Relaxed structures from a DFT study of the reaction Si-C + H2O → Si-OH + H-C of one molecule with one Si-C bond in amorphous silicon oxycarbide with 9% C and no H (modelled as Si42C10O64)

They can include metastable forms, forms that only their symmetry keeps from distorting, and reference structures, such as a clean host or a free molecule. Many lattices were held, and may come from another functional. Learned potentials proposed many of the starting structures, and made any amorphous part.

A cell of the film with the gas or its products, at a minimum along the reaction's path (10 C, 2 H, 65 O and 42 Si atoms), relaxed in r2SCAN+rVV10:
119
Lattice="11.5211 0.0333 0.2848 0.0338 11.5168 0.5109 0.2905 0.5199 11.7174" pbc="T T T"
O 0.316 8.77 0.469
Si 11.071 0.714 0.583
Si 7.934 7.386 0.648
O 4.885 2.619 0.831
C 4.326 5.474 0.869
O 9.737 1.313 1.312
O 1.629 4.434 1.398
Si 0.418 3.308 1.484
O 7.001 4.465 1.504
O 11.355 6.431 1.496
O 2.715 1.225 1.573
Si 9.977 5.575 1.627
O 6.631 7.048 1.564
O 8.774 8.404 1.618
O 10.475 4.073 1.949
Si 5.909 5.654 1.873
Si 0.548 9.251 2.001
Si 3.991 2.111 2.079
Si 2.962 5.089 2.131
C 0.268 11.085 2.151
O 7.415 1.391 2.318
Si 1.49 0.625 2.507
O 2.002 8.817 2.54
Si 8.923 1.016 2.655
O 9.251 6.22 2.922
O 4.88 1.088 2.967
C 0.756 2.285 3.062
C 3.581 3.624 3.146
O 2.608 6.403 3.062
Si 9.202 7.852 3.111
Si 6.327 1.561 3.487
O 5.565 5.553 3.451
C 10.764 8.657 3.612
O 9.071 10.953 3.568
Si 2.484 7.879 3.776
Si 10.582 10.462 3.825
O 6.302 3.106 3.884
O 9.55 1.718 3.977
Si 2.094 3.158 4.084
Si 5.101 4.138 4.118
O 2.182 11.175 4.17
O 8.105 8.034 4.274
O 3.915 8.503 4.268
Si 10.896 2.34 4.607
O 6.817 0.73 4.744
O 1.403 4.519 4.671
O 10.435 3.831 5.08
O 2.556 2.153 5.287
Si 11.196 7.979 5.34
C 1.427 8.399 5.33
Si 1.354 10.314 5.302
O 11.304 10.807 5.251
O 11.016 6.362 5.405
O 5.044 4.264 5.725
Si 11.503 4.863 5.699
O 3.599 6.425 5.686
O 5.902 7.633 5.663
Si 4.338 7.898 5.714
Si 7.377 8.23 5.684
O 11.562 1.688 5.976
O 7.3 9.811 5.952
Si 1.546 1.324 6.252
O 4.935 10.891 6.402
Si 6.536 11.155 6.358
Si 4.159 5.226 6.64
O 10.338 8.578 6.62
O 8.09 7.506 6.938
C 1.915 11.028 6.877
O 0.257 4.524 6.987
O 2.94 4.36 7.201
Si 1.864 8.027 7.192
C 3.677 8.584 7.368
Si 3.69 10.519 7.38
O 7.174 11.709 7.73
O 1.832 1.739 7.801
O 4.973 6.005 7.801
O 1.643 6.529 7.79
Si 9.243 8.256 7.8
Si 1.564 4.901 7.867
O 0.865 8.917 8.182
Si 0.881 10.524 8.378
Si 4.619 7.416 8.539
O 8.638 9.615 8.472
O 3.944 11.517 8.691
O 11.046 11.449 8.818
Si 2.629 0.761 8.867
O 9.752 7.242 8.948
O 5.988 8.132 9.04
Si 7.8 10.921 8.985
O 1.56 4.176 9.298
Si 10.278 0.768 9.513
O 10.43 2.393 9.495
O 1.719 10.98 9.717
O 3.839 6.935 9.88
O 6.506 10.525 9.909
O 8.753 11.873 9.879
O 10.666 5.009 9.973
O 2.832 1.756 10.103
Si 10.321 6.575 10.309
O 0.269 7.19 10.393
Si 6.211 9.017 10.389
Si 2.202 3.241 10.463
Si 10.517 3.547 10.664
O 10.205 9.341 10.717
H 9.293 9.652 10.709
O 3.59 4.076 10.803
O 6.484 4.708 10.87
O 7.621 8.626 11.063
O 8.989 3.66 11.347
Si 4.008 7.35 11.447
O 4.954 8.707 11.384
C 0.584 2.931 11.521
H 10.645 9.788 11.46
O 10.916 11.899 11.498
Si 4.983 4.444 11.583
Si 7.95 4.864 11.714
C 9.158 6.394 11.804
Si 0.891 7.731 11.768
O 2.484 7.618 11.898

A cell of the film with the gas or its products, at a minimum along the reaction's path (10 C, 2 H, 65 O and 42 Si atoms), relaxed in r2SCAN+rVV10:
119
Lattice="11.5211 0.0333 0.2848 0.0338 11.5168 0.5109 0.2905 0.5199 11.7174" pbc="T T T"
O 2.283 7.168 0.38
Si 11.047 0.817 0.556
O 4.801 2.602 0.813
Si 7.779 7.324 0.754
C 4.312 5.489 0.907
O 11.272 6.348 1.153
O 9.715 1.382 1.318
Si 0.415 3.361 1.515
O 1.611 4.498 1.454
O 2.701 1.263 1.568
Si 9.936 5.558 1.644
O 8.693 8.388 1.602
O 6.791 4.314 1.657
O 6.53 7.053 1.761
Si 0.545 9.302 1.905
O 10.473 4.09 2.044
Si 5.834 5.625 1.985
Si 3.973 2.129 2.107
C 0.268 11.142 2.078
Si 2.954 5.136 2.168
O 7.397 1.454 2.362
Si 1.477 0.66 2.483
O 1.992 8.885 2.501
Si 8.91 1.067 2.664
O 4.874 1.117 2.998
O 9.405 6.284 2.985
C 0.747 2.31 3.068
O 2.597 6.457 3.09
Si 9.204 7.903 3.088
C 3.572 3.65 3.171
Si 6.315 1.579 3.549
C 10.779 8.721 3.512
O 9.077 10.997 3.537
O 5.494 5.561 3.565
Si 2.489 7.959 3.743
Si 10.599 10.522 3.758
O 9.536 1.753 3.993
O 6.268 3.098 4.022
Si 2.074 3.195 4.086
O 2.206 11.214 4.127
Si 5.063 4.131 4.21
O 8.115 8.041 4.268
O 3.928 8.541 4.262
Si 10.882 2.388 4.608
O 1.383 4.56 4.666
O 6.832 0.729 4.782
O 10.416 3.886 5.065
Si 11.207 8.049 5.224
O 11.33 10.902 5.172
O 2.553 2.214 5.298
C 1.423 8.472 5.277
Si 1.361 10.382 5.26
O 11.03 6.439 5.394
Si 11.48 4.925 5.68
O 3.598 6.463 5.707
O 5.903 7.668 5.699
Si 4.335 7.935 5.715
Si 7.391 8.241 5.679
O 5.019 4.279 5.817
O 7.33 9.82 5.935
O 11.552 1.752 5.985
Si 1.539 1.385 6.248
O 10.27 8.77 6.367
O 4.956 10.894 6.417
Si 6.562 11.142 6.39
Si 4.144 5.283 6.689
C 1.923 11.096 6.84
O 8.128 7.548 6.945
O 0.219 4.568 6.971
Si 1.827 8.092 7.129
O 2.918 4.41 7.227
C 3.625 8.637 7.357
Si 3.686 10.571 7.375
Si 9.362 8.332 7.649
O 1.59 6.584 7.713
O 1.824 1.785 7.8
Si 1.53 4.95 7.837
O 7.2 11.62 7.782
O 4.922 6.077 7.863
O 0.791 9.009 8.083
Si 0.889 10.613 8.332
O 10.221 7.215 8.464
O 8.814 9.612 8.512
Si 4.552 7.506 8.568
O 3.95 11.581 8.682
O 11.079 11.566 8.816
Si 2.628 0.814 8.866
O 5.897 8.3 9.002
Si 7.928 10.903 9.033
O 8.782 0.489 9.301
O 1.484 4.238 9.28
Si 10.313 0.958 9.476
O 10.464 2.6 9.48
O 1.74 11.003 9.683
O 3.821 7.034 9.943
Si 10.865 6.989 9.926
O 2.782 1.82 10.104
O 6.707 10.522 10.052
O 10.697 5.344 10.165
O 0.866 7.276 10.161
Si 6.217 9.036 10.418
Si 2.154 3.315 10.454
Si 10.525 3.763 10.672
O 10.081 8.213 10.714
O 3.532 4.156 10.794
O 10.902 0.517 10.932
O 6.433 4.653 10.933
H 9.238 6.35 11.133
O 7.497 8.361 11.079
O 8.978 3.726 11.322
H 10.534 8.862 11.275
O 4.949 8.793 11.425
C 0.56 3.049 11.528
Si 4.051 7.412 11.517
Si 4.919 4.457 11.615
Si 1.031 7.737 11.703
Si 7.816 4.75 11.887
C 8.857 6.239 12.127
O 0.589 9.271 12.103

A cell of the film after the reaction (10 C, 2 H, 65 O and 42 Si atoms), relaxed in r2SCAN+rVV10:
119
Lattice="11.5211 0.0333 0.2848 0.0338 11.5168 0.5109 0.2905 0.5199 11.7174" pbc="T T T"
Si 11.063 0.818 0.57
O 4.807 2.615 0.815
Si 7.773 7.348 0.817
C 4.291 5.498 0.911
O 11.259 6.387 1.157
O 9.727 1.383 1.326
Si 0.409 3.371 1.521
O 1.602 4.509 1.466
O 2.705 1.277 1.575
O 6.781 4.34 1.66
Si 9.941 5.583 1.653
O 8.677 8.41 1.655
O 6.482 7.078 1.753
Si 0.577 9.318 1.907
O 10.47 4.108 2.04
Si 5.809 5.638 1.986
Si 3.978 2.14 2.11
C 0.286 11.155 2.097
Si 2.943 5.145 2.176
O 7.41 1.454 2.361
Si 1.487 0.674 2.499
O 2.023 8.912 2.52
Si 8.924 1.069 2.673
O 4.882 1.123 2.994
O 9.415 6.293 3.005
C 0.749 2.323 3.078
O 2.6 6.47 3.097
Si 9.232 7.914 3.114
C 3.574 3.657 3.176
Si 6.325 1.583 3.543
C 10.81 8.729 3.521
O 5.491 5.57 3.57
O 9.098 11.002 3.555
Si 2.508 7.971 3.751
Si 10.623 10.529 3.767
O 9.541 1.765 4.003
O 6.275 3.102 4.018
Si 2.079 3.202 4.095
O 2.224 11.236 4.145
Si 5.069 4.135 4.21
O 8.134 8.049 4.283
O 3.952 8.54 4.275
Si 10.888 2.395 4.62
O 1.395 4.571 4.674
O 6.843 0.723 4.77
O 10.427 3.896 5.075
Si 11.235 8.06 5.226
O 11.351 10.907 5.185
O 2.556 2.22 5.309
C 1.449 8.48 5.292
Si 1.383 10.392 5.273
O 11.047 6.452 5.409
Si 11.492 4.935 5.688
O 3.607 6.461 5.721
O 5.917 7.645 5.705
Si 4.352 7.929 5.727
Si 7.397 8.232 5.684
O 5.036 4.279 5.817
O 11.557 1.755 5.996
O 7.329 9.807 5.956
Si 1.545 1.388 6.261
O 10.278 8.791 6.353
O 4.979 10.916 6.448
Si 6.584 11.147 6.389
Si 4.156 5.273 6.694
O 8.142 7.531 6.939
C 1.938 11.098 6.859
O 0.232 4.571 6.977
Si 1.857 8.091 7.142
O 2.932 4.397 7.229
C 3.661 8.637 7.375
Si 3.704 10.578 7.395
Si 9.385 8.31 7.62
O 1.616 6.579 7.716
O 1.826 1.788 7.813
Si 1.548 4.944 7.84
O 7.277 11.627 7.759
O 4.936 6.057 7.872
O 0.817 9.002 8.095
Si 0.902 10.605 8.35
O 10.259 7.186 8.403
Si 4.581 7.484 8.58
O 8.826 9.552 8.559
O 3.96 11.591 8.703
O 11.083 11.55 8.828
Si 2.633 0.819 8.881
O 5.959 8.212 9.043
Si 7.94 10.886 9.026
O 8.792 0.432 9.342
O 1.488 4.237 9.282
Si 10.321 0.929 9.501
O 10.438 2.574 9.496
O 1.751 11.005 9.697
Si 10.883 6.935 9.873
O 3.819 7.033 9.942
O 6.672 10.505 9.987
O 2.783 1.825 10.118
O 10.669 5.309 10.135
O 0.86 7.224 10.159
H 9.338 8.534 10.415
Si 6.241 9.019 10.425
Si 2.152 3.32 10.464
Si 10.509 3.744 10.68
O 10.192 8.177 10.701
O 3.53 4.162 10.8
O 6.427 4.682 10.939
O 10.926 0.513 10.95
O 7.589 8.472 11.117
H 9.257 6.405 11.166
O 8.966 3.736 11.342
O 4.983 8.762 11.433
C 0.558 3.053 11.536
Si 4.022 7.413 11.518
Si 4.914 4.47 11.619
Si 0.981 7.792 11.675
Si 7.812 4.775 11.893
C 8.847 6.268 12.145
O 2.542 7.704 12.066
O 0.628 9.324 12.111

A cell of the film with the gas or its products, at a minimum along the reaction's path (10 C, 2 H, 65 O and 42 Si atoms), relaxed in r2SCAN+rVV10:
119
Lattice="12.1767 0.158 0.2167 0.1586 11.6059 -0.4266 0.2166 -0.4225 12.1184" pbc="T T T"
Si 0.838 10.443 -0.267
O 0.836 0.436 0.007
Si 2.352 4.056 0.141
O 7.191 9.486 0.185
Si 4.453 6.005 0.302
C 4.903 7.826 0.54
C 3.702 2.787 0.57
Si 11.821 4.733 0.656
Si 3.119 8.59 0.674
Si 5.429 3.273 0.948
O 3.527 0.137 1.045
O 6.432 1.965 1.067
O 10.811 5.914 1.098
C 1.699 7.455 1.141
C 11.415 2.931 1.239
Si 9.482 2.814 1.27
O 0.538 10.084 1.283
C 8.363 4.487 1.383
C 1.245 4.506 1.631
Si 7.712 9.872 1.642
O 7.556 11.436 1.676
Si 3.163 1.526 1.81
O 3.777 5.73 1.841
O 3.177 9.64 1.909
Si 9.58 5.648 2.047
Si 0.577 8.642 2.015
O 9.255 9.658 2.049
O 1.614 1.72 2.24
Si 2.174 6.01 2.274
Si 5.747 7.727 2.305
O 11.292 8.15 2.286
Si 7.278 1.379 2.36
Si 0.53 2.944 2.393
O 8.764 2.023 2.517
O 5.714 3.867 2.463
O 8.952 7.06 2.461
O 6.408 6.284 2.562
O 6.903 8.836 2.574
Si 7.02 4.781 2.727
Si 9.812 8.376 2.827
O 5.264 10.828 3.027
O 3.97 1.561 3.218
Si 4.088 9.724 3.221
O 10.196 4.878 3.351
O 4.649 8.206 3.428
O 0.966 8.85 3.579
O 6.507 1.482 3.797
O 1.97 6.489 3.859
Si 5.096 0.746 4.044
O 12.239 3.079 4.18
O 7.708 4.544 4.187
O 9.76 8.447 4.439
O 3.184 10.281 4.406
Si 9.268 4.604 4.658
Si 1.126 7.67 4.678
O 9.817 3.216 5.301
O 11.876 7.162 5.309
Si 10.279 7.368 5.529
Si 3.481 11.394 5.544
O 4.701 0.575 5.622
Si 11.42 2.97 5.563
O 9.517 5.921 5.568
O 2.138 0.881 5.918
O 1.716 8.413 6.017
O 11.756 1.606 6.391
O 11.79 4.182 6.59
O 9.905 8.009 6.949
O 3.342 10.472 6.883
O 0.805 10.89 6.933
Si 0.888 0.861 6.951
Si 1.91 9.667 7.062
Si 11.152 4.561 8.022
O 1.397 1.806 8.18
O 11.29 6.152 8.209
O 9.62 4.011 8.275
Si 10.322 7.435 8.387
O 1.868 9.073 8.557
O 2.434 4.337 8.787
O 6.986 3.269 9.06
O 11.031 8.704 9.082
Si 1.429 3.094 9.185
O 12.089 3.865 9.16
O 4.995 4.953 9.183
O 9.06 6.867 9.236
O 3.379 6.988 9.215
Si 8.592 3.251 9.293
O 9.161 1.747 9.496
Si 3.465 5.371 9.555
Si 2.345 8.152 9.779
O 4.617 2.483 9.968
Si 5.691 3.716 9.977
O 9.843 10.933 10.094
O 6.896 7.844 10.24
H 11.413 3.914 10.438
O 1.174 7.215 10.419
Si 10.577 9.512 10.408
O 3.628 0.151 10.605
Si 8.43 7.419 10.62
Si 9.9 0.924 10.69
O 11.502 1.195 10.691
O 8.638 4.09 10.692
C 1.794 2.467 10.911
Si 3.545 1.732 10.952
O 5.326 9.817 11.01
O 9.526 8.514 11.134
H 10.005 4.132 11.155
O 10.931 3.796 11.311
O 0.585 5.013 11.35
C 2.697 9.214 11.299
O 11.901 9.761 11.263
Si 3.928 10.578 11.285
C 3.197 5.222 11.373
Si 6.121 8.508 11.511
Si 1.616 6.21 11.63
Si 0.373 1.424 11.675
C 6.025 4.261 11.815
O 8.227 6.307 11.793
Si 7.819 4.733 11.966
O 9.284 1.494 12.078

A cell of the film with the gas or its products, at a minimum along the reaction's path (10 C, 2 H, 65 O and 42 Si atoms), relaxed in r2SCAN+rVV10:
119
Lattice="12.1767 0.158 0.2167 0.1586 11.6059 -0.4266 0.2166 -0.4225 12.1184" pbc="T T T"
Si 0.757 10.385 -0.271
Si 2.398 3.996 0.171
O 7.046 9.683 0.188
Si 4.497 5.975 0.312
C 4.9 7.812 0.548
C 3.726 2.729 0.58
Si 3.11 8.56 0.681
Si 11.98 4.758 0.933
O 3.475 0.082 1.02
Si 5.462 3.222 0.954
O 6.447 1.9 1.117
O 10.805 5.838 1.118
C 11.4 2.998 1.183
C 1.708 7.397 1.161
Si 9.443 2.838 1.262
O 0.53 10.054 1.3
C 8.344 4.473 1.399
Si 7.708 9.88 1.617
Si 3.154 1.468 1.8
C 1.328 4.461 1.758
O 3.823 5.707 1.861
O 3.164 9.603 1.924
O 9.273 9.574 1.882
O 7.664 11.428 1.884
Si 0.578 8.603 2.012
Si 9.554 5.6 2.071
O 1.581 1.654 2.199
O 11.302 8.088 2.223
Si 2.251 6.004 2.332
Si 5.755 7.721 2.308
Si 7.298 1.375 2.435
Si 0.535 2.882 2.439
O 8.946 7.029 2.417
O 8.775 2.058 2.548
O 5.716 3.837 2.467
O 6.936 8.807 2.542
O 6.399 6.273 2.583
Si 7.004 4.77 2.735
Si 9.816 8.349 2.747
O 5.261 10.82 3.035
O 3.926 1.512 3.224
Si 4.083 9.716 3.232
O 10.199 4.857 3.369
O 4.672 8.21 3.442
O 0.949 8.82 3.574
O 6.469 1.509 3.841
O 2.038 6.497 3.901
Si 5.075 0.734 4.067
O 12.203 3.007 4.202
O 7.704 4.534 4.192
O 9.785 8.448 4.354
O 3.166 10.282 4.407
Si 9.258 4.603 4.682
Si 1.126 7.653 4.685
O 11.88 7.106 5.238
O 9.808 3.224 5.336
O 9.497 5.951 5.543
Si 10.292 7.381 5.471
O 4.67 0.557 5.64
Si 11.398 2.932 5.618
Si 3.453 11.371 5.574
O 2.117 0.868 6.006
O 1.673 8.406 6.029
O 11.72 1.538 6.397
O 11.804 4.101 6.676
O 9.973 8.09 6.86
O 3.32 10.424 6.898
Si 0.843 0.847 7.014
O 0.788 10.874 7.01
Si 1.88 9.638 7.097
Si 11.121 4.542 8.089
O 11.194 6.15 8.123
O 1.269 1.838 8.235
O 9.589 3.981 8.26
Si 10.257 7.457 8.316
O 1.843 8.997 8.573
O 2.372 4.325 8.842
O 8.849 6.995 8.98
O 10.975 8.705 9.05
O 7.046 3.309 9.142
O 4.974 4.885 9.197
Si 1.311 3.123 9.259
O 11.999 3.948 9.319
O 3.394 6.941 9.255
Si 8.658 3.234 9.364
O 9.127 1.683 9.478
Si 3.456 5.318 9.579
Si 2.326 8.08 9.798
O 4.656 2.421 9.982
Si 5.711 3.68 10.005
O 9.923 10.947 10.114
O 6.821 7.825 10.251
O 1.192 7.083 10.428
Si 10.517 9.462 10.397
H 11.36 5.729 10.528
Si 8.376 7.368 10.48
O 3.551 0.115 10.586
Si 9.894 0.934 10.69
O 11.463 1.365 10.675
O 10.706 6.41 10.746
O 8.863 3.94 10.806
Si 3.548 1.696 10.94
C 1.809 2.444 10.946
O 5.221 9.757 10.924
O 9.33 8.571 11.038
C 2.627 9.166 11.308
O 11.827 9.59 11.318
Si 3.852 10.53 11.252
C 3.215 5.157 11.41
O 0.571 4.88 11.46
Si 6.082 8.522 11.501
Si 0.365 1.442 11.659
Si 1.635 6.118 11.658
O 8.175 6.262 11.673
H 10.738 6.444 11.714
C 6.072 4.209 11.821
Si 7.911 4.671 11.916
O 0.899 -0.039 12.085
O 9.291 1.462 12.106

A cell of the film with the gas or its products, at a minimum along the reaction's path (10 C, 2 H, 65 O and 42 Si atoms), relaxed in r2SCAN+rVV10:
119
Lattice="12.1767 0.158 0.2167 0.1586 11.6059 -0.4266 0.2166 -0.4225 12.1184" pbc="T T T"
Si 0.858 10.554 -0.326
Si 2.331 4.073 0.052
O 7.28 9.278 0.229
Si 4.442 6.011 0.26
C 3.663 2.832 0.546
Si 11.885 5.017 0.46
C 4.881 7.823 0.545
Si 3.122 8.634 0.637
Si 5.396 3.304 0.92
O 6.343 1.96 1.033
O 10.689 5.932 0.956
O 3.549 0.185 1.058
C 1.676 7.507 1.068
O 0.565 10.151 1.225
Si 9.362 2.662 1.323
C 8.338 4.427 1.413
C 11.268 2.627 1.504
H 11.079 3.724 1.508
C 1.115 4.504 1.48
O 7.328 11.374 1.543
Si 7.654 9.839 1.676
Si 3.159 1.571 1.8
O 3.696 5.697 1.773
Si 0.544 8.699 1.932
O 3.157 9.668 1.88
Si 9.521 5.663 1.992
O 11.247 8.218 2.148
Si 2.105 6.038 2.173
O 9.185 9.743 2.152
Si 7.134 1.307 2.32
O 1.626 1.752 2.271
Si 5.694 7.718 2.33
Si 0.493 2.899 2.433
O 8.915 7.105 2.352
O 8.62 1.889 2.537
O 5.679 3.869 2.45
O 6.366 6.278 2.586
O 6.829 8.841 2.634
Si 6.989 4.771 2.727
Si 9.792 8.397 2.78
O 5.206 10.826 3.057
O 3.95 1.6 3.216
Si 4.027 9.728 3.219
O 10.201 4.994 3.319
O 4.563 8.197 3.425
O 0.904 8.852 3.511
O 6.455 1.441 3.79
O 1.916 6.49 3.76
O 0.167 3.054 4.024
Si 5.037 0.748 4.051
O 7.71 4.555 4.177
O 9.784 8.401 4.388
O 3.103 10.321 4.371
Si 9.276 4.641 4.622
Si 1.099 7.677 4.611
O 9.855 3.248 5.216
O 11.882 7.136 5.277
Si 10.291 7.357 5.51
Si 3.432 11.433 5.507
O 4.659 0.605 5.626
Si 11.438 3.026 5.568
O 9.51 5.924 5.577
O 2.1 0.927 5.871
O 1.703 8.435 5.941
O 11.725 1.627 6.349
O 11.776 4.199 6.636
O 3.325 10.506 6.834
Si 0.856 0.889 6.908
O 9.939 8.033 6.915
O 0.785 10.911 6.867
Si 1.896 9.694 6.984
O 1.368 1.845 8.126
Si 11.123 4.564 8.066
O 11.268 6.157 8.222
O 9.609 3.976 8.276
Si 10.316 7.454 8.366
O 1.914 9.132 8.483
O 2.422 4.383 8.728
Si 1.421 3.129 9.137
O 7.029 3.308 9.098
O 5.005 4.962 9.149
O 11.043 8.712 9.061
O 12.058 3.873 9.205
O 9.027 6.911 9.182
O 3.44 7.039 9.164
Si 8.637 3.212 9.346
O 9.12 1.664 9.47
Si 3.477 5.408 9.487
Si 2.443 8.255 9.705
O 4.621 2.512 9.947
Si 5.706 3.736 9.963
O 9.767 10.858 10.108
O 6.901 7.828 10.246
O 1.24 7.379 10.326
Si 10.592 9.484 10.408
O 3.719 0.171 10.606
H 11.5 3.728 10.606
Si 8.447 7.392 10.617
Si 9.838 0.848 10.679
O 11.437 1.1 10.683
C 1.798 2.486 10.846
O 8.808 3.931 10.777
Si 3.545 1.751 10.917
O 9.596 8.435 11.145
O 5.426 9.856 11.128
O 0.494 5.316 11.16
O 11.925 9.809 11.225
C 3.177 5.265 11.308
C 2.753 9.293 11.261
Si 4.01 10.62 11.308
Si 1.657 6.357 11.513
Si 6.155 8.474 11.538
Si 0.253 1.548 11.634
O 11.442 3.426 11.558
O 8.261 6.221 11.726
C 6.044 4.266 11.791
Si 7.902 4.642 11.924
O 1.033 0.127 12.086
O 9.227 1.415 12.079

A cell of the film after the reaction (10 C, 2 H, 65 O and 42 Si atoms), relaxed in r2SCAN+rVV10:
119
Lattice="12.1767 0.158 0.2167 0.1586 11.6059 -0.4266 0.2166 -0.4225 12.1184" pbc="T T T"
Si 0.887 10.473 -0.344
Si 2.316 4.056 0.061
O 7.269 9.295 0.223
Si 4.438 5.992 0.255
C 3.668 2.83 0.545
Si 11.871 5.063 0.522
C 4.887 7.803 0.546
Si 3.132 8.603 0.637
Si 5.41 3.297 0.903
O 6.362 1.959 1.003
O 10.718 6.022 1.016
O 3.537 0.177 1.06
C 1.671 7.488 1.069
O 0.577 10.129 1.218
Si 9.441 2.746 1.265
C 8.361 4.468 1.384
C 11.315 2.319 1.515
C 1.087 4.502 1.489
O 7.407 11.396 1.525
Si 7.669 9.85 1.665
Si 3.167 1.573 1.802
O 3.682 5.671 1.768
Si 0.56 8.689 1.95
O 3.164 9.651 1.869
H 11.231 1.329 2.009
Si 9.535 5.68 2.013
O 9.198 9.733 2.147
Si 2.1 6.026 2.181
O 11.259 8.231 2.212
Si 7.195 1.336 2.281
O 1.638 1.788 2.264
Si 5.708 7.72 2.329
Si 0.466 2.919 2.384
O 5.705 3.866 2.428
O 8.923 7.102 2.438
O 8.666 1.962 2.478
O 6.37 6.277 2.588
O 6.844 8.846 2.621
Si 7.01 4.774 2.711
Si 9.797 8.41 2.824
O 5.229 10.831 3.013
O 3.973 1.601 3.209
Si 4.042 9.742 3.202
O 10.218 4.943 3.302
O 4.579 8.212 3.423
O 0.957 8.851 3.518
O 6.497 1.447 3.749
O 1.921 6.471 3.767
Si 5.081 0.75 4.018
O 0.129 3.055 3.982
O 7.728 4.547 4.16
O 3.124 10.364 4.346
O 9.793 8.445 4.432
Si 9.293 4.624 4.613
Si 1.125 7.671 4.618
O 9.864 3.243 5.24
O 11.897 7.156 5.286
O 9.533 5.925 5.543
Si 10.302 7.364 5.52
O 4.719 0.595 5.599
Si 11.454 3.009 5.563
Si 3.326 -0.162 5.933
O 2.174 0.96 5.933
O 1.755 8.416 5.939
O 11.768 1.588 6.294
O 11.803 4.139 6.679
O 3.383 10.485 6.814
O 0.835 10.892 6.844
Si 0.881 0.88 6.909
O 9.939 8.004 6.936
Si 1.95 9.682 6.974
Si 11.112 4.528 8.092
O 1.298 1.83 8.162
O 9.574 3.984 8.235
O 11.277 6.124 8.229
Si 10.331 7.424 8.38
O 1.952 9.124 8.477
O 2.345 4.348 8.763
O 7.016 3.283 9.098
O 4.963 4.912 9.123
O 3.417 6.988 9.14
O 11.055 8.69 9.066
Si 1.339 3.1 9.192
O 9.038 6.891 9.199
Si 8.628 3.218 9.325
O 11.965 3.83 9.296
O 9.152 1.683 9.45
Si 3.44 5.361 9.481
Si 2.45 8.216 9.692
O 4.604 2.488 9.949
Si 5.689 3.713 9.954
O 9.8 10.877 10.092
O 6.896 7.831 10.239
O 1.233 7.354 10.317
Si 10.595 9.487 10.396
O 3.707 0.154 10.608
Si 8.442 7.404 10.614
Si 9.861 0.871 10.669
O 11.464 1.118 10.69
O 8.809 3.974 10.739
H 11.346 3.701 10.813
Si 3.531 1.734 10.925
C 1.768 2.459 10.888
O 9.578 8.463 11.133
O 5.418 9.85 11.13
O 0.484 5.284 11.172
O 11.926 9.783 11.229
C 3.165 5.243 11.309
C 2.773 9.238 11.254
Si 3.997 10.606 11.312
Si 1.649 6.336 11.508
Si 6.15 8.47 11.536
Si 0.296 1.426 11.688
O 8.254 6.25 11.74
O 11.355 3.429 11.771
C 6.046 4.264 11.774
Si 7.905 4.665 11.905
O 1.135 0.028 12.019
O 9.238 1.468 12.046

A cell of the film with the gas or its products, at a minimum along the reaction's path (10 C, 2 H, 65 O and 42 Si atoms), relaxed in r2SCAN+rVV10:
119
Lattice="12.1767 0.158 0.2167 0.1586 11.6059 -0.4266 0.2166 -0.4225 12.1184" pbc="T T T"
Si 0.809 10.407 -0.228
O 0.736 0.406 0.009
Si 2.452 4.019 0.214
O 7.098 9.703 0.233
Si 4.55 5.998 0.355
C 3.781 2.753 0.623
C 4.952 7.834 0.592
Si 3.163 8.583 0.724
Si 5.517 3.245 0.997
Si 12.033 4.781 0.976
O 3.527 0.105 1.062
O 6.502 1.922 1.159
C 11.454 3.021 1.227
O 10.854 5.858 1.159
C 1.762 7.42 1.204
Si 9.496 2.861 1.305
O 0.581 10.075 1.342
C 8.395 4.496 1.444
Si 7.76 9.901 1.663
Si 3.208 1.491 1.844
C 1.381 4.484 1.802
O 3.877 5.728 1.905
O 9.325 9.594 1.928
O 7.718 11.449 1.925
O 3.215 9.627 1.966
Si 9.605 5.621 2.116
Si 0.63 8.625 2.055
O 1.636 1.678 2.243
O 11.355 8.107 2.264
Si 2.305 6.027 2.375
Si 5.806 7.743 2.352
Si 7.351 1.397 2.477
Si 0.589 2.906 2.483
O 5.769 3.859 2.511
O 8.999 7.049 2.465
O 8.829 2.079 2.59
O 6.449 6.294 2.631
O 6.988 8.829 2.587
Si 7.057 4.792 2.781
Si 9.87 8.369 2.792
O 5.314 10.841 3.077
O 3.98 1.533 3.268
Si 4.134 9.739 3.274
O 10.253 4.878 3.413
O 4.722 8.232 3.485
O 1.001 8.839 3.617
O 6.523 1.53 3.883
O 2.094 6.519 3.944
Si 5.128 0.754 4.11
O 12.258 3.031 4.247
O 7.758 4.556 4.238
O 9.841 8.467 4.398
O 3.217 10.305 4.448
Si 9.312 4.623 4.726
Si 1.18 7.673 4.728
O 11.936 7.122 5.281
O 9.863 3.244 5.38
Si 10.348 7.4 5.514
O 9.55 5.971 5.587
Si 3.507 11.392 5.618
O 4.725 0.577 5.684
Si 11.453 2.957 5.663
O 2.174 0.891 6.052
O 1.725 8.428 6.072
O 11.777 1.564 6.443
O 11.856 4.128 6.719
O 10.029 8.109 6.902
O 3.374 10.443 6.94
Si 0.899 0.87 7.059
Si 1.933 9.659 7.139
O 0.843 10.897 7.052
Si 11.177 4.568 8.134
O 11.254 6.176 8.173
O 1.326 1.859 8.28
O 9.644 4.01 8.305
Si 10.311 7.481 8.359
O 1.894 9.019 8.616
O 2.428 4.346 8.885
O 8.905 7.018 9.025
O 11.028 8.73 9.092
O 7.101 3.338 9.184
O 5.029 4.911 9.241
Si 1.367 3.145 9.302
O 3.446 6.964 9.296
Si 8.713 3.262 9.408
O 12.056 3.97 9.361
O 9.182 1.711 9.52
Si 3.51 5.341 9.621
Si 2.378 8.103 9.84
O 4.712 2.446 10.025
Si 5.766 3.706 10.049
O 9.979 10.974 10.152
O 6.872 7.844 10.295
Si 10.57 9.487 10.438
H 11.45 5.8 10.544
O 1.245 7.104 10.471
Si 8.429 7.395 10.524
O 3.607 0.139 10.628
Si 9.949 0.961 10.731
O 11.518 1.392 10.717
O 10.763 6.434 10.793
O 8.916 3.964 10.851
Si 3.604 1.719 10.983
C 1.865 2.467 10.99
O 5.273 9.779 10.967
O 9.378 8.602 11.078
Si 3.905 10.553 11.294
C 2.679 9.189 11.351
O 11.879 9.615 11.36
O 0.625 4.904 11.504
C 3.269 5.18 11.453
Si 6.134 8.543 11.546
Si 0.419 1.466 11.702
Si 1.688 6.141 11.703
O 8.233 6.287 11.718
H 10.787 6.417 11.762
C 6.126 4.234 11.864
Si 7.965 4.696 11.961
O 9.346 1.485 12.147
